Relaxed surfaces of GaAlBi2 (I-42d)

Miller indices refer to the conventional cell with roughly a = 6.5 Å, c = 12.9 Å. A slab's termination, or an adsorbate's site, needn't be the most stable one. Unless it was free, the lattice is the bulk crystal's, which may come from another functional.

A (110) slab (6 Al, 12 Bi and 6 Ga atoms), relaxed in r2SCAN+rVV10:
24
Lattice="7.7558 0 0 -2.5869 7.3117 0 0 0 25.6695" pbc="T T F"
Bi 3.808 2.784 6.918
Bi -1.392 6.475 6.94
Ga 3.572 0.206 7.787
Al 6.156 3.882 7.813
Al 2.724 3.566 9.335
Ga -2.479 7.228 9.355
Bi 0.116 2.665 9.544
Bi 2.689 6.319 9.527
Bi -1.232 6.343 11.65
Bi 3.964 2.694 11.655
Ga -1.204 3.602 11.78
Al 1.366 7.251 11.769
Ga 2.674 3.602 13.89
Al -2.512 7.251 13.901
Bi 0.086 2.694 14.014
Bi 2.646 6.343 14.02
Bi 3.994 2.665 16.125
Bi -1.189 6.319 16.142
Al -1.154 3.566 16.334
Ga 1.399 7.228 16.314
Ga 7.45 0.206 17.882
Al 2.278 3.882 17.856
Bi 2.486 6.475 18.73
Bi -0.07 2.784 18.751

A (102) slab (10 Al, 20 Bi and 10 Ga atoms), relaxed in r2SCAN+rVV10:
40
Lattice="6.3316 0 0 0 17.9107 0 0 0 23.432" pbc="T T F"
Bi 4.651 11.199 6.942
Bi 4.676 15.67 6.95
Bi 4.639 2.238 6.966
Bi 4.613 6.72 6.96
Ga 5.981 0.007 7.775
Al 5.966 4.489 7.79
Al 5.958 8.95 7.795
Ga 5.976 13.426 7.784
Ga 3.346 2.243 9.4
Ga 3.354 6.722 9.411
Al 3.353 11.189 9.382
Al 3.346 15.67 9.377
Bi 1.745 0.007 9.488
Bi 1.753 4.483 9.488
Bi 1.743 8.95 9.496
Bi 1.739 13.429 9.497
Al 0.129 0 11.719
Bi 4.845 2.24 11.716
Al 0.129 4.48 11.713
Bi 4.852 6.724 11.727
Ga 0.122 8.961 11.714
Bi 4.85 11.195 11.716
Ga 0.122 13.429 11.718
Bi 4.852 15.666 11.705
Bi 1.745 4.473 13.944
Bi 1.739 8.962 13.935
Bi 1.743 13.441 13.936
Bi 1.753 17.907 13.944
Ga 3.346 2.236 14.032
Ga 3.354 15.668 14.021
Al 3.346 6.721 14.055
Al 3.353 11.201 14.05
Ga 5.976 8.964 15.648
Al 5.958 13.44 15.637
Al 5.966 17.901 15.642
Ga 5.981 4.472 15.657
Bi 4.639 2.241 16.466
Bi 4.676 6.721 16.482
Bi 4.651 11.192 16.49
Bi 4.613 15.67 16.472

A (101) slab (12 Al, 24 Bi and 12 Ga atoms), relaxed in r2SCAN+rVV10:
48
Lattice="6.3316 0 0 0 14.1606 0 0 0 31.4503" pbc="T T F"
Bi 5.323 12.579 7.439
Bi 1.247 0.411 8.347
Bi 4.755 7.776 8.299
Ga 6.036 10.206 8.586
Ga 1.509 3.341 9.128
Al 3.27 12.879 9.333
Al 6.063 5.763 9.696
Bi 4.599 3.4 9.822
Bi 1.879 10.613 10.14
Al 3.404 8.374 10.646
Al 0.055 1.376 10.727
Bi 1.747 6.309 11.483
Bi 4.78 13.475 11.567
Ga 3.352 4.167 12.165
Ga 0.129 11.355 12.159
Bi 4.883 9.192 12.832
Bi 1.674 2.108 12.877
Ga 0.133 7.092 13.572
Ga 3.225 14.153 13.682
Bi 4.867 4.982 14.295
Bi 1.637 12.035 14.344
Al 0.104 2.849 15.013
Al 3.26 9.9 14.95
Bi 4.853 0.728 15.749
Bi 1.687 7.772 15.701
Al 3.269 5.651 16.438
Al 0.094 12.76 16.5
Bi 4.803 10.626 17.107
Bi 1.701 3.518 17.156
Ga 0.059 8.508 17.768
Ga 3.299 1.408 17.878
Bi 4.84 6.392 18.574
Bi 1.717 13.468 18.618
Ga 0.187 4.333 19.285
Ga 3.295 11.305 19.291
Bi 1.614 9.186 19.883
Bi 4.913 2.191 19.967
Al 3.221 7.124 20.724
Al 0.238 0.125 20.804
Bi 5.045 12.048 21.311
Bi 1.433 5.1 21.629
Al 2.897 2.737 21.754
Al 0.104 9.782 22.117
Ga 4.675 5.158 22.323
Ga 2.87 12.454 22.864
Bi 4.413 8.089 23.104
Bi 1.589 0.724 23.151
Bi 2.157 10.082 24.011

A (211) slab (8 Al, 16 Bi and 8 Ga atoms), relaxed in r2SCAN+rVV10 with the first 12 atoms held:
32
Lattice="7.7558 0 0 0.0024 11.8462 0 0 0 25.1784" pbc="T T F"
Ga 6.465 5.923 10.684
Bi 3.885 6.766 11.019
Ga 5.171 1.693 11.375
Bi 2.591 2.529 11.726
Al 3.88 9.308 12.066
Bi 1.29 10.157 12.422
Al 2.587 5.077 12.757
Bi 7.753 5.933 13.097
Ga 1.293 0.847 13.448
Bi 6.469 1.69 13.783
Ga 0.002 8.462 14.138
Bi 5.178 9.299 14.489
Bi 2.271 4.246 7.291
Bi 1.01 11.778 7.956
Al 4.275 2.768 8.314
Ga 3.562 0.341 8.607
Bi 7.48 7.593 8.744
Ga 2.085 6.321 9.007
Al 1.315 2.408 9.185
Bi 6.52 3.386 9.698
Al 0.115 10.067 9.92
Bi 5.241 10.963 10.367
Al 6.583 4.168 14.943
Bi 3.88 5.088 15.243
Al 5.45 11.842 15.625
Bi 2.801 0.779 15.783
Ga 3.339 7.743 15.78
Ga 2.115 3.324 16.386
Bi 0.9 8.324 16.787
Al 0.9 11.078 16.914
Bi 7.473 3.64 17.541
Bi 6.647 0.692 18.027

A (100) slab (8 Al, 16 Bi and 8 Ga atoms), relaxed in r2SCAN+rVV10:
32
Lattice="6.3316 0 0 0 12.6662 0 0 0 27.1233" pbc="T T F"
Ga 3.253 3.173 8.614
Bi 1.464 7.857 8.646
Bi 5.011 11.344 8.584
Bi 1.359 1.327 8.674
Bi 5.038 5.086 8.696
Al 3.276 9.614 9.613
Al 6.312 3.154 10.341
Ga 3.028 6.269 10.316
Ga 6.262 9.487 10.297
Al 3.188 12.606 10.324
Bi 4.621 7.882 11.933
Bi 4.711 1.564 11.957
Bi 1.582 4.671 12.012
Bi 1.549 10.979 11.985
Ga 0.019 0.055 13.517
Al 0.005 6.353 13.493
Ga 3.185 3.112 13.606
Al 3.171 9.479 13.63
Bi 4.715 4.854 15.138
Bi 4.748 11.162 15.111
Bi 1.545 1.602 15.167
Bi 1.455 7.951 15.19
Al 3.146 0.012 16.782
Al 0.022 3.227 16.799
Ga 3.097 6.346 16.826
Ga 6.193 9.563 16.807
Al 0.11 6.219 17.511
Bi 4.524 1.84 18.45
Bi 1.872 10.746 18.427
Bi 1.845 4.489 18.539
Bi 4.63 7.976 18.477
Ga 0.087 12.66 18.509
